Relaxed structures from a DFT study of interstitial H near the interface of pseudomorphic Si0.5Ge0.5 on Si(001)

They can include metastable forms and reference structures, such as a clean host or a free molecule. Learned potentials proposed many of the starting structures, and made any amorphous part.

A periodic cell (Ge60HSi180, charge +1), relaxed in r2SCAN:
241
Lattice="12.174 0 0 0 12.174 0 0 0 33.1968" pbc="T T T"
Ge 7.913 0.595 0.689
Si 11.596 1.819 0.673
Si 3.047 3.025 0.73
Si 6.677 4.269 0.671
Ge 10.35 5.475 0.665
Ge 1.836 6.674 0.717
Si 5.467 7.966 0.687
Ge 9.122 9.171 0.694
Ge 0.635 10.31 0.697
Si 4.272 11.572 0.724
Ge 6.078 6.112 2.049
Ge 0.038 0.022 2.103
Si 3.655 1.208 2.106
Ge 7.256 2.455 2.1
Ge 11.008 3.632 2.092
Si 2.417 4.819 2.108
Ge 9.8 7.331 2.114
Si 1.233 8.5 2.123
Si 4.895 9.763 2.094
Si 8.483 10.964 2.124
Si 1.871 0.614 3.511
Si 5.45 1.795 3.503
Ge 9.135 3.046 3.503
Si 0.631 4.262 3.518
Ge 4.231 5.482 3.493
Ge 7.909 6.757 3.499
Si 11.641 7.885 3.515
Ge 3.062 9.15 3.507
Si 6.684 10.359 3.506
Ge 10.334 11.548 3.49
Ge 1.235 2.43 4.934
Ge 4.862 3.617 4.925
Ge 8.536 4.906 4.917
Si 0.034 6.072 4.883
Si 3.65 7.307 4.899
Si 7.287 8.565 4.896
Ge 10.997 9.704 4.905
Si 2.466 11.003 4.901
Si 6.07 12.172 4.882
Ge 9.759 1.216 4.96
Si 7.882 0.558 6.273
Si 6.699 4.291 6.279
Ge 10.407 5.49 6.342
Ge 1.848 6.668 6.309
Ge 5.475 7.899 6.287
Ge 9.124 9.088 6.317
Ge 0.647 10.418 6.333
Si 4.272 11.579 6.274
Si 11.592 1.819 6.37
Si 3.041 3.074 6.36
Si 7.569 2.513 7.476
Ge 3.599 1.196 7.712
Si 11.042 3.646 7.711
Si 2.47 4.862 7.746
Ge 1.201 8.524 7.736
Ge 4.843 9.764 7.702
Ge 8.553 10.975 7.734
Si 12.168 0.033 7.779
Ge 6.093 6.056 7.762
Si 9.727 7.283 7.756
H 6.394 2.347 8.542
Ge 9.211 3.042 9.099
Si 4.247 5.446 9.147
Si 7.929 6.702 9.122
Ge 6.691 10.353 9.139
Si 10.379 11.541 9.144
Si 1.788 0.611 9.174
Ge 0.653 4.253 9.165
Ge 11.528 7.904 9.181
Ge 3.027 9.148 9.182
Si 5.182 1.761 9.383
Ge 8.504 4.88 10.518
Si 2.392 10.989 10.542
Ge 9.733 1.169 10.553
Si 1.249 2.418 10.579
Si 4.769 3.687 10.617
Si 0.029 6.08 10.566
Ge 3.657 7.262 10.584
Ge 7.311 8.496 10.57
Si 10.913 9.748 10.557
Ge 6.107 12.167 10.634
Ge 10.365 5.49 11.949
Ge 0.576 10.363 11.943
Si 7.936 0.627 12.025
Ge 11.59 1.807 11.979
Si 2.997 3.054 12.013
Ge 6.667 4.215 11.968
Si 1.814 6.64 11.971
Si 5.486 7.882 11.969
Si 9.121 9.182 11.96
Ge 4.182 11.58 11.989
Ge 1.212 8.485 13.344
Si 3.636 1.255 13.374
Si 7.323 2.422 13.393
Ge 10.947 3.656 13.415
Si 2.406 4.865 13.395
Ge 6.053 6.08 13.414
Ge 9.686 7.34 13.366
Ge 4.877 9.708 13.363
Si 8.557 10.977 13.361
Si 12.152 12.152 13.391
Ge 1.814 0.613 14.756
Ge 5.472 1.83 14.787
Si 9.094 3.063 14.786
Si 0.614 4.277 14.78
Si 4.209 5.452 14.799
Si 7.903 6.665 14.792
Ge 11.535 7.945 14.804
Ge 3.049 9.071 14.806
Ge 6.729 10.379 14.773
Si 10.351 11.558 14.762
Si 6.078 0.001 16.199
Ge 9.719 1.217 16.163
Ge 1.209 2.466 16.199
Si 4.857 3.672 16.182
Si 8.508 4.866 16.17
Ge 12.17 6.074 16.205
Si 3.649 7.247 16.205
Ge 7.31 8.494 16.193
Si 10.938 9.784 16.189
Ge 2.434 10.948 16.208
Si 6.685 4.27 17.54
Si 7.884 0.601 17.567
Si 11.546 1.831 17.58
Si 3.069 3.055 17.574
Si 10.31 5.46 17.567
Si 1.839 6.694 17.588
Si 5.451 7.893 17.569
Si 9.149 9.141 17.571
Si 0.573 10.352 17.574
Si 4.281 11.568 17.578
Si 12.162 0.006 18.932
Si 3.657 1.221 18.928
Si 7.292 2.442 18.911
Si 10.936 3.651 18.934
Si 2.439 4.867 18.94
Si 6.084 6.081 18.926
Si 9.739 7.303 18.921
Si 1.207 8.525 18.926
Si 4.864 9.73 18.925
Si 8.511 10.956 18.927
Si 1.823 0.612 20.28
Si 5.478 1.832 20.287
Si 9.113 3.041 20.287
Si 0.601 4.258 20.284
Si 4.263 5.477 20.295
Si 7.91 6.699 20.281
Si 11.563 7.904 20.286
Si 3.034 9.137 20.284
Si 6.69 10.339 20.286
Si 10.336 11.568 20.288
Si 6.084 -0.001 21.64
Si 9.728 1.218 21.648
Si 1.212 2.434 21.643
Si 8.516 4.872 21.643
Si -0.001 6.083 21.648
Si 3.649 7.309 21.643
Si 7.302 8.519 21.647
Si 10.95 9.737 21.64
Si 2.43 10.962 21.644
Si 4.869 3.653 21.653
Si 7.907 0.605 23.006
Si 11.559 1.827 23.002
Si 3.038 3.044 23.003
Si 6.695 4.263 23.008
Si 10.345 5.476 23.003
Si 1.825 6.696 23.003
Si 5.475 7.914 23.004
Si 9.129 9.128 23.004
Si 0.602 10.349 23
Si 4.258 11.568 23
Si 12.168 0.001 24.361
Si 3.65 1.22 24.36
Si 7.304 2.434 24.363
Si 10.955 3.652 24.363
Si 2.434 4.871 24.362
Si 6.085 6.089 24.365
Si 9.739 7.303 24.363
Si 1.214 8.524 24.36
Si 4.868 9.742 24.359
Si 8.52 10.954 24.364
Si 1.823 0.612 25.717
Si 5.477 1.827 25.719
Si 9.131 3.041 25.723
Si 0.607 4.266 25.721
Si 4.26 5.477 25.722
Si 7.913 6.694 25.723
Si 11.564 7.915 25.722
Si 3.041 9.133 25.716
Si 6.693 10.346 25.72
Si 10.345 11.566 25.723
Si 6.086 0 27.076
Si 9.74 1.218 27.085
Si 1.219 2.44 27.078
Si 4.872 3.651 27.08
Si 8.522 4.867 27.083
Si 0 6.091 27.083
Si 3.649 7.306 27.075
Si 7.304 8.52 27.08
Si 10.955 9.741 27.083
Si 2.435 10.96 27.073
Si 7.909 0.609 28.438
Si 11.571 1.829 28.438
Si 3.046 3.047 28.438
Si 6.697 4.256 28.443
Si 10.348 5.478 28.442
Si 1.827 6.701 28.44
Si 5.476 7.907 28.432
Si 9.127 9.133 28.441
Si 0.613 10.354 28.433
Si 4.26 11.567 28.433
Si 0.016 0.006 29.796
Si 3.654 1.219 29.795
Si 7.302 2.429 29.805
Si 10.963 3.652 29.801
Si 2.443 4.875 29.797
Si 6.082 6.083 29.796
Si 9.733 7.304 29.798
Si 1.221 8.533 29.795
Si 4.87 9.735 29.784
Si 8.521 10.962 29.801
Si 11.564 7.92 31.144
Si 6.687 10.349 31.149
Si 10.36 11.576 31.144
Si 1.841 0.607 31.167
Si 5.469 1.828 31.165
Si 9.134 3.038 31.156
Si 0.624 4.256 31.154
Si 4.263 5.48 31.169
Si 7.902 6.697 31.157
Si 3.053 9.134 31.153
Si 9.772 1.222 32.516
Si 1.242 2.436 32.527
Si 4.85 3.648 32.535
Si 8.491 4.857 32.502
Si 0.012 6.093 32.484
Si 3.671 7.319 32.519
Si 7.282 8.524 32.51
Si 10.962 9.752 32.492
Si 2.479 10.959 32.523
Si 6.06 12.165 32.511

A periodic cell (Ge60HSi180, net moment 1 μB), relaxed in r2SCAN:
241
Lattice="12.174 0 0 0 12.174 0 0 0 33.1968" pbc="T T T"
Ge 7.924 0.594 0.693
Si 11.602 1.822 0.688
Si 3.051 3.025 0.736
Si 6.683 4.268 0.678
Ge 10.357 5.472 0.683
Ge 1.83 6.678 0.712
Si 5.473 7.973 0.689
Ge 9.122 9.169 0.708
Ge 0.636 10.319 0.713
Si 4.272 11.565 0.725
Ge 6.088 6.12 2.048
Ge 0.037 0.031 2.129
Si 3.656 1.199 2.102
Ge 7.273 2.453 2.104
Ge 11.015 3.626 2.118
Si 2.409 4.827 2.102
Ge 9.788 7.323 2.132
Si 1.229 8.498 2.127
Si 4.897 9.763 2.103
Si 8.488 10.966 2.135
Si 1.885 0.631 3.536
Si 5.458 1.774 3.487
Ge 9.141 3.05 3.531
Si 0.654 4.256 3.546
Ge 4.224 5.5 3.47
Ge 7.906 6.732 3.53
Si 11.634 7.886 3.52
Ge 3.058 9.144 3.511
Si 6.686 10.367 3.517
Ge 10.329 11.563 3.518
Ge 4.898 3.633 4.848
Si 6.09 0.004 4.905
Si 0.023 6.073 4.887
Si 3.648 7.306 4.909
Si 7.286 8.564 4.898
Ge 10.994 9.703 4.914
Si 2.467 10.998 4.902
Ge 9.755 1.225 4.995
Ge 1.31 2.453 4.987
Ge 8.507 4.881 4.97
Si 7.867 0.623 6.332
Si 6.679 4.217 6.324
Ge 10.4 5.484 6.349
Ge 1.826 6.684 6.31
Ge 5.478 7.898 6.294
Ge 9.118 9.092 6.326
Ge 0.643 10.429 6.339
Si 4.268 11.571 6.274
Si 11.619 1.837 6.386
Si 3.288 3.139 6.569
H 4.553 3.571 7.427
Si 7.231 2.412 7.705
Si 10.969 3.628 7.729
Ge 6.057 6.033 7.743
Ge 1.191 8.537 7.745
Ge 4.848 9.763 7.707
Ge 8.537 10.986 7.726
Si 12.165 0.04 7.79
Ge 3.634 1.121 7.787
Si 2.393 4.914 7.796
Si 9.707 7.278 7.758
Si 5.464 1.836 9.149
Ge 9.1 3.012 9.071
Si 7.901 6.686 9.115
Si 10.364 11.549 9.143
Si 1.786 0.598 9.185
Ge 0.58 4.249 9.181
Si 4.212 5.465 9.163
Ge 11.511 7.906 9.183
Ge 3.026 9.152 9.187
Ge 6.69 10.369 9.157
Ge 9.724 1.187 10.548
Si 4.812 3.637 10.517
Ge 8.502 4.87 10.512
Ge 6.113 0.062 10.591
Si 1.256 2.422 10.575
Si 0.014 6.09 10.579
Ge 3.661 7.276 10.601
Ge 7.304 8.493 10.56
Si 10.907 9.757 10.556
Si 2.394 10.989 10.554
Ge 6.65 4.218 11.941
Ge 0.575 10.359 11.946
Si 7.936 0.616 12.017
Ge 11.593 1.808 11.966
Si 3.046 3.051 11.959
Ge 10.352 5.495 11.952
Si 1.814 6.644 11.972
Si 5.489 7.896 11.979
Si 9.115 9.182 11.955
Ge 4.214 11.603 11.956
Ge 1.206 8.482 13.348
Ge 4.883 9.733 13.349
Si 3.641 1.26 13.352
Si 7.324 2.427 13.371
Ge 10.95 3.655 13.406
Si 2.427 4.85 13.362
Ge 6.051 6.076 13.404
Ge 9.679 7.344 13.367
Si 8.557 10.978 13.36
Si 12.15 12.155 13.385
Ge 1.821 0.617 14.739
Ge 5.476 1.834 14.772
Si 9.092 3.065 14.774
Si 0.629 4.274 14.757
Si 4.209 5.454 14.789
Si 7.896 6.664 14.788
Ge 11.53 7.946 14.805
Ge 3.056 9.078 14.792
Ge 6.73 10.384 14.773
Si 10.352 11.556 14.758
Si 6.08 0.009 16.194
Ge 9.718 1.22 16.155
Ge 1.214 2.467 16.187
Si 4.86 3.673 16.172
Si 8.511 4.866 16.163
Ge 0.004 6.068 16.19
Si 3.65 7.251 16.193
Ge 7.308 8.495 16.189
Si 10.938 9.786 16.189
Ge 2.437 10.953 16.197
Si 6.687 4.27 17.532
Si 7.886 0.604 17.563
Si 11.549 1.833 17.569
Si 3.072 3.057 17.566
Si 10.317 5.458 17.556
Si 1.842 6.696 17.579
Si 5.45 7.894 17.564
Si 9.148 9.141 17.567
Si 0.578 10.355 17.568
Si 4.283 11.571 17.571
Si 12.164 0.009 18.925
Si 3.659 1.223 18.923
Si 7.294 2.445 18.908
Si 10.94 3.651 18.928
Si 2.442 4.869 18.933
Si 6.086 6.081 18.92
Si 9.744 7.301 18.913
Si 1.21 8.527 18.919
Si 4.864 9.732 18.919
Si 8.512 10.958 18.923
Si 1.825 0.614 20.276
Si 5.48 1.833 20.284
Si 9.116 3.043 20.283
Si 0.604 4.26 20.278
Si 4.266 5.478 20.291
Si 7.914 6.699 20.274
Si 11.566 7.905 20.281
Si 3.036 9.138 20.28
Si 6.691 10.34 20.282
Si 10.338 11.57 20.283
Si 6.086 0 21.637
Si 9.73 1.219 21.644
Si 1.214 2.436 21.64
Si 8.519 4.874 21.64
Si 0.002 6.084 21.644
Si 3.652 7.31 21.64
Si 7.305 8.519 21.642
Si 10.953 9.738 21.636
Si 2.431 10.963 21.64
Si 4.871 3.654 21.65
Si 7.909 0.606 23.003
Si 11.561 1.828 22.999
Si 3.04 3.046 23.001
Si 6.698 4.264 23.006
Si 10.348 5.478 23
Si 1.828 6.697 23.001
Si 5.478 7.914 23.001
Si 9.131 9.129 23.001
Si 0.605 10.35 22.997
Si 4.26 11.569 22.998
Si 12.171 0.002 24.36
Si 3.652 1.22 24.36
Si 7.306 2.436 24.362
Si 10.957 3.654 24.362
Si 2.436 4.872 24.362
Si 6.087 6.09 24.364
Si 9.741 7.304 24.362
Si 1.217 8.525 24.359
Si 4.87 9.742 24.358
Si 8.522 10.955 24.362
Si 1.825 0.613 25.717
Si 5.479 1.828 25.719
Si 9.133 3.043 25.723
Si 0.609 4.266 25.721
Si 4.263 5.478 25.723
Si 7.916 6.695 25.723
Si 11.567 7.916 25.722
Si 3.045 9.133 25.716
Si 6.695 10.347 25.72
Si 10.347 11.566 25.722
Si 6.089 0.001 27.078
Si 9.743 1.219 27.084
Si 1.222 2.441 27.079
Si 4.875 3.652 27.083
Si 8.525 4.868 27.084
Si 0.002 6.091 27.084
Si 3.652 7.306 27.077
Si 7.306 8.522 27.081
Si 10.958 9.742 27.083
Si 2.438 10.961 27.073
Si 7.913 0.611 28.44
Si 11.573 1.829 28.44
Si 3.049 3.047 28.441
Si 6.701 4.257 28.446
Si 10.351 5.479 28.444
Si 1.829 6.7 28.442
Si 5.479 7.908 28.436
Si 9.129 9.134 28.443
Si 0.616 10.353 28.435
Si 4.263 11.567 28.435
Si 0.019 0.005 29.798
Si 3.657 1.219 29.799
Si 7.306 2.429 29.81
Si 10.966 3.652 29.803
Si 2.445 4.875 29.802
Si 6.087 6.083 29.802
Si 9.735 7.306 29.801
Si 1.222 8.532 29.798
Si 4.873 9.737 29.788
Si 8.526 10.965 29.803
Si 11.564 7.923 31.149
Si 10.366 11.575 31.15
Si 1.843 0.607 31.171
Si 5.473 1.828 31.17
Si 9.14 3.038 31.162
Si 0.625 4.256 31.158
Si 4.266 5.481 31.174
Si 7.907 6.697 31.164
Si 3.053 9.133 31.156
Si 6.691 10.353 31.151
Si 9.78 1.222 32.521
Si 1.245 2.436 32.534
Si 4.854 3.649 32.541
Si 8.499 4.856 32.512
Si 0.008 6.094 32.485
Si 3.674 7.321 32.524
Si 7.287 8.53 32.512
Si 10.964 9.753 32.505
Si 2.477 10.955 32.527
Si 6.065 12.165 32.518

A periodic cell (Ge60HSi180, net moment 1 μB), relaxed in r2SCAN:
241
Lattice="12.174 0 0 0 12.174 0 0 0 33.1968" pbc="T T T"
Ge 7.91 0.589 0.701
Si 11.591 1.811 0.679
Si 3.045 3.015 0.74
Si 6.674 4.259 0.681
Ge 10.343 5.468 0.669
Ge 1.836 6.659 0.722
Si 5.466 7.954 0.699
Ge 9.121 9.16 0.705
Ge 0.632 10.3 0.703
Si 4.269 11.564 0.735
Ge 0.032 0.011 2.108
Si 3.654 1.199 2.119
Ge 7.252 2.446 2.116
Ge 10.993 3.624 2.095
Si 2.418 4.809 2.122
Ge 6.074 6.099 2.065
Ge 9.794 7.316 2.129
Si 1.228 8.483 2.125
Si 4.894 9.752 2.104
Si 8.481 10.953 2.133
Si 1.86 0.608 3.516
Si 5.446 1.786 3.522
Ge 9.13 3.042 3.521
Si 0.617 4.256 3.514
Ge 4.235 5.457 3.518
Ge 7.908 6.732 3.517
Si 11.64 7.873 3.525
Ge 3.055 9.13 3.507
Si 6.683 10.353 3.519
Ge 10.327 11.549 3.5
Ge 1.217 2.431 4.929
Si 0.032 6.058 4.897
Si 3.652 7.292 4.91
Si 7.287 8.55 4.902
Ge 10.992 9.696 4.906
Si 2.457 10.983 4.893
Si 6.081 12.164 4.902
Ge 9.739 1.204 4.975
Ge 4.871 3.598 4.967
Ge 8.503 4.882 4.951
Si 7.877 0.588 6.308
Si 6.719 4.207 6.35
Ge 10.396 5.471 6.345
Ge 1.855 6.643 6.324
Ge 5.481 7.877 6.299
Ge 9.125 9.075 6.322
Ge 0.642 10.409 6.334
Si 4.26 11.552 6.259
Si 11.578 1.812 6.368
Si 3.022 3.026 6.362
Ge 3.588 1.141 7.703
Si 7.353 2.397 7.678
Si 11.005 3.625 7.724
Ge 1.206 8.515 7.739
Ge 4.854 9.756 7.7
Ge 8.55 10.97 7.718
Si 12.17 0.031 7.781
Si 2.485 4.828 7.763
Ge 6.088 6.024 7.768
Si 9.726 7.272 7.758
H 4.963 3.39 8.048
Si 5.383 2.134 8.924
Ge 9.155 3.021 9.089
Si 7.917 6.715 9.12
Ge 6.68 10.416 9.14
Si 10.369 11.553 9.138
Si 1.793 0.608 9.17
Ge 0.635 4.248 9.156
Si 4.25 5.443 9.184
Ge 11.527 7.907 9.181
Ge 3.028 9.166 9.179
Ge 6.075 0.157 10.52
Ge 8.508 4.884 10.517
Si 2.394 11.001 10.546
Ge 9.742 1.187 10.561
Si 1.267 2.424 10.572
Si 4.822 3.677 10.626
Si 0.036 6.082 10.563
Ge 3.655 7.281 10.577
Ge 7.304 8.529 10.562
Si 10.914 9.76 10.55
Ge 10.368 5.499 11.941
Ge 0.579 10.368 11.941
Ge 4.219 11.639 11.928
Si 7.91 0.64 11.985
Ge 11.609 1.811 11.972
Si 3.033 3.052 11.994
Ge 6.682 4.238 11.986
Si 1.821 6.65 11.966
Si 5.483 7.907 11.959
Si 9.12 9.2 11.952
Ge 1.212 8.49 13.341
Ge 4.892 9.753 13.327
Si 8.548 10.999 13.344
Si 3.637 1.258 13.369
Si 7.341 2.43 13.388
Ge 10.957 3.662 13.406
Si 2.425 4.866 13.374
Ge 6.058 6.106 13.415
Ge 9.69 7.352 13.358
Si 12.158 12.159 13.389
Si 10.346 11.572 14.749
Ge 1.82 0.618 14.753
Ge 5.479 1.843 14.774
Si 9.105 3.072 14.782
Si 0.628 4.288 14.764
Si 4.213 5.467 14.791
Si 7.908 6.685 14.789
Ge 11.536 7.958 14.801
Ge 3.062 9.097 14.779
Ge 6.731 10.397 14.763
Si 6.082 0.017 16.194
Ge 9.726 1.228 16.162
Ge 1.216 2.476 16.19
Si 4.864 3.683 16.173
Si 8.514 4.878 16.162
Ge 0.003 6.081 16.194
Si 3.655 7.268 16.188
Ge 7.314 8.512 16.189
Si 10.937 9.798 16.181
Ge 2.439 10.955 16.204
Si 6.69 4.28 17.532
Si 7.888 0.611 17.563
Si 11.554 1.84 17.576
Si 3.075 3.066 17.566
Si 10.317 5.468 17.559
Si 1.845 6.709 17.576
Si 5.454 7.905 17.561
Si 9.152 9.155 17.569
Si 0.575 10.361 17.568
Si 4.286 11.578 17.573
Si 12.167 0.015 18.928
Si 3.661 1.23 18.923
Si 7.295 2.452 18.907
Si 10.94 3.659 18.93
Si 2.444 4.879 18.93
Si 6.087 6.09 18.919
Si 9.744 7.311 18.914
Si 1.208 8.534 18.921
Si 4.867 9.739 18.921
Si 8.514 10.967 18.926
Si 1.828 0.619 20.278
Si 5.481 1.839 20.284
Si 9.117 3.049 20.284
Si 0.606 4.268 20.277
Si 4.266 5.484 20.29
Si 7.914 6.706 20.275
Si 11.565 7.91 20.283
Si 3.036 9.144 20.28
Si 6.693 10.345 20.284
Si 10.341 11.576 20.286
Si 6.086 0.005 21.638
Si 9.731 1.224 21.646
Si 1.215 2.442 21.639
Si 4.871 3.659 21.649
Si 8.518 4.879 21.64
Si 0.001 6.088 21.645
Si 3.651 7.315 21.64
Si 7.305 8.524 21.645
Si 10.953 9.742 21.637
Si 2.433 10.967 21.642
Si 7.909 0.608 23.005
Si 11.562 1.831 23
Si 3.04 3.048 23.001
Si 6.697 4.267 23.006
Si 10.347 5.48 23.002
Si 1.828 6.7 23.002
Si 5.477 7.917 23.002
Si 9.131 9.131 23.003
Si 0.605 10.353 22.998
Si 4.261 11.572 22.999
Si 12.17 0.004 24.361
Si 3.65 1.222 24.36
Si 7.305 2.437 24.363
Si 10.956 3.655 24.363
Si 2.434 4.873 24.362
Si 6.085 6.091 24.365
Si 9.74 7.305 24.363
Si 1.215 8.526 24.36
Si 4.869 9.744 24.359
Si 8.52 10.956 24.364
Si 1.824 0.612 25.718
Si 5.478 1.827 25.72
Si 9.132 3.041 25.724
Si 0.608 4.266 25.722
Si 4.261 5.477 25.723
Si 7.915 6.694 25.724
Si 11.565 7.915 25.724
Si 3.043 9.133 25.717
Si 6.694 10.345 25.722
Si 10.346 11.566 25.724
Si 9.739 1.215 27.087
Si 1.219 2.439 27.08
Si 4.872 3.65 27.082
Si 8.522 4.865 27.085
Si -0.001 6.089 27.086
Si 3.648 7.304 27.077
Si 7.304 8.519 27.082
Si 10.955 9.74 27.085
Si 2.435 10.959 27.076
Si 6.086 12.172 27.079
Si 7.909 0.604 28.442
Si 11.57 1.825 28.442
Si 3.046 3.043 28.442
Si 6.697 4.252 28.446
Si 10.348 5.474 28.445
Si 1.827 6.698 28.444
Si 5.475 7.904 28.435
Si 9.127 9.129 28.445
Si 0.613 10.351 28.437
Si 4.26 11.563 28.438
Si 0.014 0.001 29.802
Si 3.652 1.214 29.8
Si 7.299 2.424 29.81
Si 10.96 3.646 29.805
Si 2.441 4.871 29.802
Si 6.08 6.078 29.8
Si 9.731 7.299 29.803
Si 1.22 8.528 29.8
Si 4.87 9.731 29.789
Si 8.519 10.956 29.806
Si 11.563 7.913 31.149
Si 1.84 0.6 31.174
Si 5.467 1.821 31.172
Si 9.132 3.031 31.162
Si 0.622 4.248 31.159
Si 4.262 5.473 31.175
Si 7.899 6.691 31.161
Si 3.052 9.127 31.159
Si 6.685 10.342 31.158
Si 10.358 11.569 31.151
Si 9.767 1.214 32.523
Si 1.239 2.429 32.535
Si 4.848 3.641 32.544
Si 8.485 4.85 32.507
Si 0.009 6.083 32.489
Si 3.67 7.312 32.526
Si 7.28 8.515 32.519
Si 10.959 9.742 32.499
Si 2.477 10.95 32.531
Si 6.058 12.157 32.521
